Relaxed structures: Pmc21 AlInN2(100) [wurtzite (11-20)] on Pnma Mg2SiO4(101)

2 cells of AlInN2(100) on 1 of Mg2SiO4(101), with [010] along [010]; the film is strained by +4.0% and +3.1% in the plane and −1.9% along its normal. The learned potential PET-MAD placed the film on the substrate, for up to three pairs of terminations. DFT then relaxed up to 6 Å on each side of the interface, with the rest of the substrate held and the rest of the film rigid, and the same atoms of each slab alone.

The interface (24 Al, 24 In, 40 Mg, 48 N, 80 O and 20 Si atoms), relaxed in r2SCAN+rVV10:
236
Lattice="5.9408 0 0 0 11.1709 0 0 0 53.76" pbc="T T F"
Mg 2.534 1.664 6.989
O 3.185 3.461 7.046
Mg 3.251 6.967 6.97
O 0.024 3.227 7.12
O 4.549 8.262 7.165
O 1.623 7.895 7.57
O 4.216 1.319 7.941
Si 4.574 2.934 7.86
Mg 1.467 4.225 7.955
O 1.429 0.592 8.082
Mg 1.494 9.774 8.162
O 0.207 5.769 8.542
O 2.752 5.825 8.454
Si 4.504 8.799 8.656
Si 1.417 6.791 8.776
O 3.22 9.748 9.051
O 5.766 9.727 9.106
O 4.5 3.529 9.424
Si 1.438 1.347 9.521
O 1.53 2.997 9.491
Mg 4.413 0.203 9.658
Mg 4.482 5.638 9.665
O 4.452 7.685 9.891
O 1.478 7.472 10.255
O 0.123 1.092 10.442
O 2.729 1.023 10.475
Mg 3.014 3.098 10.867
Mg 5.939 3.15 10.876
Mg 2.986 8.727 10.909
Mg 5.919 8.719 10.934
O 3.169 5.181 11.372
O 5.756 5.186 11.399
O 4.45 10.006 11.531
O 1.484 9.77 11.876
Mg 1.492 6.163 12.028
Mg 1.485 0.614 12.128
O 1.485 2.756 12.295
O 4.456 3.189 12.33
Si 4.456 4.847 12.333
O 0.187 7.77 12.79
O 2.784 7.77 12.79
Si 4.456 10.727 12.962
Si 1.485 8.71 13.14
O 3.157 0.497 13.311
O 5.754 0.497 13.311
Si 1.485 3.419 13.769
O 1.485 5.077 13.771
O 4.456 5.51 13.806
Mg 4.456 2.102 14.047
Mg 4.456 7.653 13.973
O 4.456 9.668 14.238
O 1.485 9.418 14.592
O 0.187 3.086 14.715
O 2.784 3.086 14.715
Mg 0 5.139 15.196
Mg 2.97 5.139 15.196
Mg 0 10.724 15.196
Mg 2.97 10.724 15.196
O 3.157 7.191 15.678
O 5.754 7.191 15.678
O 4.456 0.859 15.801
O 1.485 0.609 16.156
Mg 1.485 8.175 16.346
Mg 1.485 2.624 16.42
O 1.485 4.767 16.587
O 4.456 5.2 16.622
Si 4.456 6.858 16.624
O 0.187 9.781 17.082
O 2.784 9.781 17.082
Si 4.456 1.567 17.253
Si 1.485 10.721 17.431
O 3.157 2.507 17.603
O 5.754 2.507 17.603
Si 1.485 5.43 18.06
O 1.485 7.088 18.063
O 4.456 7.521 18.098
Mg 4.456 4.113 18.339
Mg 4.456 9.664 18.265
O 4.456 0.508 18.529
O 1.485 0.258 18.884
O 0.187 5.097 19.006
O 2.784 5.097 19.006
Mg 0 1.564 19.488
Mg 2.97 1.564 19.488
Mg 0 7.149 19.488
Mg 2.97 7.149 19.488
O 3.157 9.202 19.97
O 5.754 9.202 19.97
O 4.456 2.87 20.093
O 1.485 2.62 20.447
Mg 1.485 10.186 20.637
Mg 1.485 4.635 20.711
O 1.485 6.778 20.879
O 4.456 7.211 20.913
Si 4.456 8.869 20.916
O 0.187 0.621 21.374
O 2.784 0.621 21.374
Si 4.456 3.578 21.545
Si 1.485 1.561 21.723
O 3.157 4.518 21.895
O 5.754 4.518 21.895
Si 1.485 7.441 22.352
O 1.485 9.099 22.355
O 4.465 9.506 22.398
Mg 4.476 0.494 22.565
Mg 4.454 6.118 22.648
O 4.472 2.532 22.835
O 1.476 2.27 23.19
O 0.194 7.069 23.282
O 2.776 7.068 23.286
Mg 0.006 3.625 23.76
Mg 5.907 9.125 23.839
Mg 2.956 9.178 23.775
Mg 3.004 3.586 23.859
O 3.243 0.079 24.158
O 5.786 11.148 24.34
O 4.496 4.918 24.43
Mg 1.608 0.925 24.844
Mg 1.503 6.581 24.879
O 1.376 4.475 24.952
O 1.481 8.669 25.098
O 4.331 9.251 25.279
Si 4.419 10.912 25.261
O 2.903 2.606 25.673
Si 4.554 5.548 25.974
O 0.427 2.216 26.094
Si 1.567 3.384 26.197
O 5.794 6.645 26.22
O 3.122 6.324 26.251
O 1.939 10.863 26.455
Si 1.561 9.293 26.596
O 4.505 0.5 26.679
Mg 4.435 2.544 26.939
O 4.81 4.407 27.041
Mg 4.369 8.23 27.043
Mg 0.399 0.419 27.327
O 0.118 9.373 27.367
Mg 1.479 6.269 27.554
O 2.368 8.347 27.628
O 1.643 3.958 27.707
N 4.848 2.705 29.117
Al 0.457 3.851 29.116
N 0.408 5.726 29.248
N 4.69 8.297 29.245
Al 0.305 9.315 29.221
N 0.296 0.024 29.302
Al 4.749 0.98 29.621
Al 4.802 6.562 29.612
In 3.559 3.662 30.608
N 1.422 3.19 30.729
In 3.469 9.265 30.672
In 1.51 0.972 30.763
In 1.568 6.539 30.822
N 1.367 8.748 30.773
N 3.576 0.327 30.871
N 3.636 5.866 30.858
N 0.317 0.09 32.397
N 4.685 2.863 32.351
Al 0.481 3.725 32.363
N 0.329 5.663 32.4
N 4.664 8.446 32.375
Al 0.45 9.319 32.386
Al 4.538 0.929 32.465
Al 4.551 6.504 32.463
N 3.601 0.35 34.006
In 1.471 0.94 34.006
N 1.384 3.177 34.005
In 3.52 3.7 34.005
N 3.601 5.936 34.006
In 1.471 6.526 34.006
N 1.384 8.763 34.005
In 3.52 9.285 34.005
N 0.319 0.085 35.619
Al 4.525 0.914 35.618
N 4.69 2.852 35.617
Al 0.468 3.733 35.617
N 0.319 5.67 35.619
Al 4.525 6.5 35.618
N 4.69 8.437 35.617
Al 0.468 9.319 35.617
N 3.601 0.35 37.231
In 1.471 0.94 37.231
N 1.384 3.177 37.23
In 3.52 3.7 37.23
N 3.601 5.936 37.231
In 1.471 6.526 37.231
N 1.384 8.763 37.23
In 3.52 9.285 37.23
N 0.319 0.085 38.843
Al 4.525 0.914 38.843
N 4.69 2.852 38.842
Al 0.468 3.733 38.842
N 0.319 5.67 38.843
Al 4.525 6.5 38.843
N 4.69 8.437 38.842
Al 0.468 9.319 38.842
N 3.601 0.35 40.455
In 1.471 0.94 40.456
N 1.384 3.177 40.454
In 3.52 3.7 40.454
N 3.601 5.936 40.455
In 1.471 6.526 40.456
N 1.384 8.763 40.454
In 3.52 9.285 40.454
N 0.319 0.085 42.068
Al 4.525 0.914 42.068
N 4.69 2.852 42.067
Al 0.468 3.733 42.067
N 0.319 5.67 42.068
Al 4.525 6.5 42.068
N 4.69 8.437 42.067
Al 0.468 9.319 42.067
N 3.615 0.36 43.667
In 1.474 0.92 43.673
N 1.383 3.161 43.662
In 3.526 3.704 43.664
N 3.615 5.946 43.667
In 1.474 6.506 43.673
N 1.383 8.746 43.662
In 3.526 9.289 43.664
N 0.306 0.045 45.342
Al 4.526 0.898 45.317
N 4.693 2.837 45.34
Al 0.471 3.693 45.313
N 0.306 5.63 45.342
Al 4.526 6.484 45.317
N 4.693 8.423 45.34
Al 0.471 9.278 45.313
In 3.389 3.804 46.747
In 3.389 9.389 46.747
N 3.558 0.276 46.797
In 1.609 1.009 46.754
N 1.442 3.066 46.788
N 3.558 5.861 46.797
In 1.609 6.595 46.754
N 1.442 8.652 46.788

The strained slab of Pmc21 AlInN2(100) [wurtzite (11-20)] alone (24 Al, 24 In and 48 N atoms), relaxed in r2SCAN+rVV10:
96
Lattice="5.9408 0 0 0 11.1709 0 0 0 30.72" pbc="T T F"
N 0.268 0.005 6.558
N 4.716 2.798 6.556
N 0.268 5.59 6.558
N 4.716 8.383 6.556
Al 4.751 1.025 6.837
Al 0.233 3.817 6.835
Al 4.751 6.61 6.837
Al 0.233 9.403 6.835
In 1.495 0.924 8.046
In 3.489 3.716 8.045
In 1.496 6.509 8.046
In 3.489 9.301 8.045
N 3.591 0.362 8.164
N 1.393 3.157 8.164
N 3.591 5.947 8.164
N 1.393 8.742 8.163
N 0.319 0.104 9.74
N 4.668 2.889 9.736
N 0.319 5.689 9.74
N 4.668 8.475 9.736
Al 4.531 0.947 9.783
Al 0.452 3.75 9.779
Al 4.531 6.532 9.783
Al 0.452 9.335 9.779
N 3.599 0.375 11.361
In 1.468 0.966 11.361
N 1.381 3.203 11.36
In 3.517 3.725 11.36
N 3.599 5.961 11.361
In 1.468 6.551 11.361
N 1.381 8.788 11.36
In 3.517 9.31 11.36
N 0.317 0.11 12.973
Al 4.523 0.94 12.973
N 4.688 2.877 12.972
Al 0.465 3.759 12.972
N 0.317 5.695 12.973
Al 4.523 6.525 12.973
N 4.688 8.463 12.972
Al 0.465 9.344 12.972
N 3.599 0.375 14.585
In 1.468 0.966 14.586
N 1.381 3.203 14.584
In 3.517 3.725 14.584
N 3.599 5.961 14.585
In 1.468 6.551 14.586
N 1.381 8.788 14.584
In 3.517 9.31 14.584
N 0.317 0.11 16.198
Al 4.523 0.94 16.198
N 4.688 2.877 16.197
Al 0.465 3.759 16.197
N 0.317 5.695 16.198
Al 4.523 6.525 16.198
N 4.688 8.463 16.197
Al 0.465 9.344 16.197
N 3.599 0.375 17.81
In 1.468 0.966 17.811
N 1.381 3.203 17.809
In 3.517 3.725 17.809
N 3.599 5.961 17.81
In 1.468 6.551 17.811
N 1.381 8.788 17.809
In 3.517 9.31 17.809
N 0.317 0.11 19.423
Al 4.523 0.94 19.422
N 4.688 2.877 19.422
Al 0.465 3.759 19.422
N 0.317 5.695 19.423
Al 4.523 6.525 19.422
N 4.688 8.463 19.422
Al 0.465 9.344 19.422
N 3.613 0.386 21.022
In 1.472 0.946 21.028
N 1.381 3.186 21.017
In 3.523 3.729 21.018
N 3.613 5.971 21.022
In 1.472 6.531 21.028
N 1.381 8.772 21.017
In 3.523 9.314 21.018
N 0.303 0.07 22.697
Al 4.524 0.924 22.672
N 4.691 2.862 22.695
Al 0.468 3.718 22.668
N 0.303 5.655 22.697
Al 4.524 6.509 22.672
N 4.691 8.448 22.695
Al 0.468 9.304 22.668
In 1.607 1.035 24.108
N 1.44 3.091 24.143
In 3.386 3.829 24.102
In 1.607 6.62 24.108
N 1.44 8.677 24.143
In 3.386 9.415 24.102
N 3.555 0.301 24.152
N 3.555 5.886 24.152

The interface (24 Al, 24 In, 40 Mg, 48 N, 80 O and 20 Si atoms), relaxed in r2SCAN+rVV10:
236
Lattice="5.9408 0 0 0 11.1709 0 0 0 53.76" pbc="T T F"
Mg 3.251 6.967 6.942
Mg 2.534 1.664 6.961
O 3.185 3.461 7.018
O 0.024 3.227 7.092
O 4.549 8.262 7.137
O 1.623 7.895 7.542
Si 4.574 2.934 7.832
O 4.216 1.319 7.913
Mg 1.467 4.225 7.927
O 1.429 0.592 8.055
Mg 1.494 9.774 8.134
O 2.752 5.825 8.426
O 0.207 5.769 8.514
Si 4.504 8.799 8.628
Si 1.417 6.791 8.748
O 3.22 9.748 9.024
O 5.766 9.727 9.079
O 4.5 3.529 9.396
Si 1.438 1.347 9.493
O 1.53 2.997 9.463
Mg 4.413 0.203 9.631
Mg 4.482 5.638 9.637
O 4.452 7.685 9.863
O 1.478 7.472 10.227
O 2.729 1.023 10.447
O 0.123 1.092 10.414
Mg 3.014 3.098 10.839
Mg 5.939 3.15 10.848
Mg 2.986 8.727 10.88
Mg 5.919 8.719 10.906
O 3.169 5.181 11.344
O 5.756 5.186 11.372
O 4.45 10.006 11.503
O 1.484 9.77 11.848
Mg 1.492 6.163 12
Mg 1.485 0.614 12.1
O 1.485 2.756 12.267
O 4.456 3.189 12.302
Si 4.456 4.847 12.305
O 0.187 7.77 12.762
O 2.784 7.77 12.762
Si 4.456 10.727 12.934
Si 1.485 8.71 13.112
O 3.157 0.497 13.283
O 5.754 0.497 13.283
Si 1.485 3.419 13.741
O 1.485 5.077 13.744
O 4.456 5.51 13.778
Mg 4.456 7.653 13.945
Mg 4.456 2.102 14.019
O 4.456 9.668 14.209
O 1.485 9.418 14.564
O 0.187 3.086 14.687
O 2.784 3.086 14.687
Mg 0 5.139 15.169
Mg 2.97 5.139 15.169
Mg 0 10.724 15.169
Mg 2.97 10.724 15.169
O 3.157 7.191 15.65
O 5.754 7.191 15.65
O 4.456 0.859 15.773
O 1.485 0.609 16.128
Mg 1.485 8.175 16.318
Mg 1.485 2.624 16.392
O 1.485 4.767 16.559
O 4.456 5.2 16.594
Si 4.456 6.858 16.596
O 0.187 9.781 17.054
O 2.784 9.781 17.054
Si 4.456 1.567 17.225
Si 1.485 10.721 17.404
O 3.157 2.507 17.575
O 5.754 2.507 17.575
Si 1.485 5.43 18.032
O 1.485 7.088 18.035
O 4.456 7.521 18.07
Mg 4.456 9.664 18.237
Mg 4.456 4.113 18.311
O 4.456 0.508 18.501
O 1.485 0.258 18.856
O 0.187 5.097 18.979
O 2.784 5.097 18.979
Mg 0 1.564 19.46
Mg 2.97 1.564 19.46
Mg 0 7.149 19.46
Mg 2.97 7.149 19.46
O 3.157 9.202 19.942
O 5.754 9.202 19.942
O 4.456 2.87 20.065
O 1.485 2.62 20.419
Mg 1.485 10.186 20.61
Mg 1.485 4.635 20.683
O 1.485 6.778 20.851
O 4.456 7.211 20.885
Si 4.456 8.869 20.888
O 0.187 0.621 21.346
O 2.784 0.621 21.346
Si 4.456 3.578 21.517
Si 1.485 1.561 21.695
O 3.157 4.518 21.867
O 5.754 4.518 21.867
Si 1.485 7.441 22.324
O 1.485 9.099 22.327
O 4.455 9.517 22.361
Mg 4.45 0.497 22.55
Mg 4.458 6.13 22.607
O 4.442 2.531 22.797
O 1.485 2.287 23.138
O 0.198 7.08 23.278
O 2.784 7.084 23.262
Mg 0.023 9.188 23.735
Mg 2.971 3.583 23.779
Mg 5.903 3.581 23.774
Mg 3.026 9.125 23.775
O 5.689 0.069 24.161
O 3.163 11.151 24.296
O 4.43 4.896 24.462
Mg 1.453 0.937 24.761
O 1.466 4.571 24.889
Mg 1.503 6.651 24.995
O 1.509 8.738 25.075
O 4.593 9.228 25.201
Si 4.486 10.888 25.246
O 0.074 2.526 25.552
O 2.768 2.496 25.6
Si 4.399 5.634 25.914
Si 1.424 3.32 25.974
O 3.169 6.629 26.2
O 5.773 6.496 26.284
O 1.222 11.083 26.387
Si 1.568 9.52 26.485
O 4.523 0.424 26.739
Mg 4.332 2.465 26.88
Mg 4.474 8.17 26.962
O 4.49 4.537 27.169
O 2.987 9.419 27.189
O 1.34 3.601 27.552
O 0.426 8.943 27.582
Mg 0.389 5.264 27.775
Mg 0.078 11.005 27.912
N 3.766 2.72 29.139
In 3.461 4.867 29.137
In 3.34 10.377 29.13
In 1.731 2.199 29.24
In 1.622 7.836 29.192
N 3.695 8.273 29.331
N 1.434 0.106 29.389
N 1.507 5.716 29.365
N 4.718 0.193 30.612
Al 4.634 2.154 30.698
N 0.42 3.042 30.725
N 4.758 5.769 30.685
Al 0.555 4.981 30.821
Al 4.622 7.725 30.805
N 0.393 8.623 30.789
Al 0.513 10.549 30.847
In 3.598 10.521 32.343
In 1.556 2.138 32.375
N 3.707 2.68 32.358
In 3.611 4.923 32.357
N 1.473 5.483 32.432
In 1.568 7.718 32.379
N 3.69 8.284 32.423
N 1.456 11.084 32.435
N 4.761 0.195 33.993
Al 4.596 2.132 33.994
N 0.39 2.962 33.994
Al 0.538 4.899 33.993
N 4.761 5.78 33.993
Al 4.596 7.718 33.994
N 0.39 8.547 33.994
Al 0.538 10.484 33.993
In 1.542 2.106 35.607
N 3.672 2.697 35.606
In 3.591 4.932 35.605
N 1.455 5.455 35.605
In 1.542 7.692 35.607
N 3.672 8.282 35.606
In 3.591 10.518 35.605
N 1.455 11.04 35.605
N 4.761 0.195 37.218
Al 4.596 2.132 37.219
N 0.39 2.962 37.219
Al 0.538 4.899 37.218
N 4.761 5.78 37.218
Al 4.596 7.718 37.219
N 0.39 8.547 37.219
Al 0.538 10.484 37.218
In 1.542 2.106 38.831
N 3.672 2.697 38.831
In 3.591 4.932 38.83
N 1.455 5.455 38.83
In 1.542 7.692 38.831
N 3.672 8.282 38.831
In 3.591 10.518 38.83
N 1.455 11.04 38.83
N 4.761 0.195 40.443
Al 4.596 2.132 40.443
N 0.39 2.962 40.444
Al 0.538 4.899 40.443
N 4.761 5.78 40.443
Al 4.596 7.718 40.443
N 0.39 8.547 40.444
Al 0.538 10.484 40.443
In 1.542 2.106 42.056
N 3.672 2.697 42.056
In 3.591 4.932 42.055
N 1.455 5.455 42.055
In 1.542 7.692 42.056
N 3.672 8.282 42.056
In 3.591 10.518 42.055
N 1.455 11.04 42.055
Al 4.601 2.125 43.628
Al 0.525 4.907 43.63
Al 4.601 7.711 43.628
Al 0.525 10.492 43.63
N 4.737 0.18 43.679
N 0.394 2.966 43.675
N 4.737 5.766 43.679
N 0.394 8.552 43.675
N 3.658 2.717 45.248
N 1.47 5.508 45.246
N 3.658 8.302 45.248
N 1.47 11.093 45.246
In 1.568 2.156 45.37
In 3.56 4.951 45.37
In 1.568 7.742 45.37
In 3.56 10.536 45.37
Al 4.822 2.061 46.568
Al 0.307 4.854 46.568
Al 4.822 7.646 46.568
Al 0.307 10.439 46.568
N 4.792 0.29 46.846
N 0.337 3.082 46.847
N 4.792 5.875 46.846
N 0.337 8.668 46.847

The strained slab of Pmc21 AlInN2(100) [wurtzite (11-20)] alone (24 Al, 24 In and 48 N atoms), relaxed in r2SCAN+rVV10:
96
Lattice="5.9408 0 0 0 11.1709 0 0 0 30.72" pbc="T T F"
In 1.659 2.032 6.594
N 3.613 2.76 6.571
In 3.47 4.824 6.596
N 1.517 5.553 6.574
In 1.659 7.617 6.594
N 3.612 8.345 6.571
In 3.471 10.409 6.596
N 1.517 11.138 6.574
N 4.763 0.208 8.022
Al 4.588 2.144 8.046
N 0.367 3 8.021
Al 0.542 4.935 8.047
N 4.763 5.793 8.021
Al 4.588 7.73 8.046
N 0.367 8.585 8.021
Al 0.542 10.521 8.047
In 1.538 2.12 9.681
N 3.679 2.683 9.704
In 3.591 4.922 9.686
N 1.448 5.466 9.708
In 1.539 7.705 9.681
N 3.679 8.268 9.704
In 3.591 10.508 9.686
N 1.448 11.052 9.708
N 4.755 0.191 11.296
Al 4.59 2.128 11.296
N 0.384 2.958 11.297
Al 0.532 4.894 11.296
N 4.755 5.776 11.296
Al 4.59 7.714 11.296
N 0.384 8.543 11.297
Al 0.532 10.48 11.296
In 1.536 2.102 12.909
N 3.666 2.692 12.909
In 3.584 4.928 12.908
N 1.449 5.45 12.908
In 1.536 7.687 12.909
N 3.666 8.278 12.909
In 3.584 10.514 12.908
N 1.449 11.036 12.908
N 4.755 0.191 14.52
Al 4.59 2.128 14.521
N 0.384 2.958 14.522
Al 0.532 4.894 14.521
N 4.755 5.776 14.52
Al 4.59 7.714 14.521
N 0.384 8.543 14.522
Al 0.532 10.48 14.521
In 1.536 2.102 16.134
N 3.666 2.692 16.134
In 3.584 4.928 16.132
N 1.449 5.45 16.133
In 1.536 7.687 16.134
N 3.666 8.278 16.134
In 3.584 10.514 16.132
N 1.449 11.036 16.133
N 4.755 0.191 17.745
Al 4.59 2.128 17.746
N 0.384 2.958 17.746
Al 0.532 4.894 17.745
N 4.755 5.776 17.745
Al 4.59 7.714 17.746
N 0.384 8.543 17.746
Al 0.532 10.48 17.745
In 1.536 2.102 19.359
N 3.666 2.692 19.358
In 3.584 4.928 19.357
N 1.449 5.45 19.357
In 1.536 7.687 19.359
N 3.666 8.278 19.358
In 3.584 10.514 19.357
N 1.449 11.036 19.357
Al 4.595 2.121 20.931
Al 0.519 4.903 20.933
Al 4.595 7.707 20.931
Al 0.519 10.488 20.933
N 4.731 0.176 20.981
N 0.388 2.962 20.977
N 4.731 5.762 20.981
N 0.388 8.547 20.977
N 1.464 5.503 22.548
N 1.464 11.089 22.548
N 3.652 2.713 22.55
N 3.652 8.298 22.55
In 1.562 2.152 22.672
In 3.553 4.946 22.673
In 1.562 7.738 22.672
In 3.553 10.532 22.673
Al 4.815 2.056 23.87
Al 0.301 4.849 23.871
Al 4.815 7.642 23.87
Al 0.301 10.435 23.871
N 4.786 0.285 24.149
N 0.331 3.078 24.149
N 4.786 5.871 24.149
N 0.331 8.663 24.149
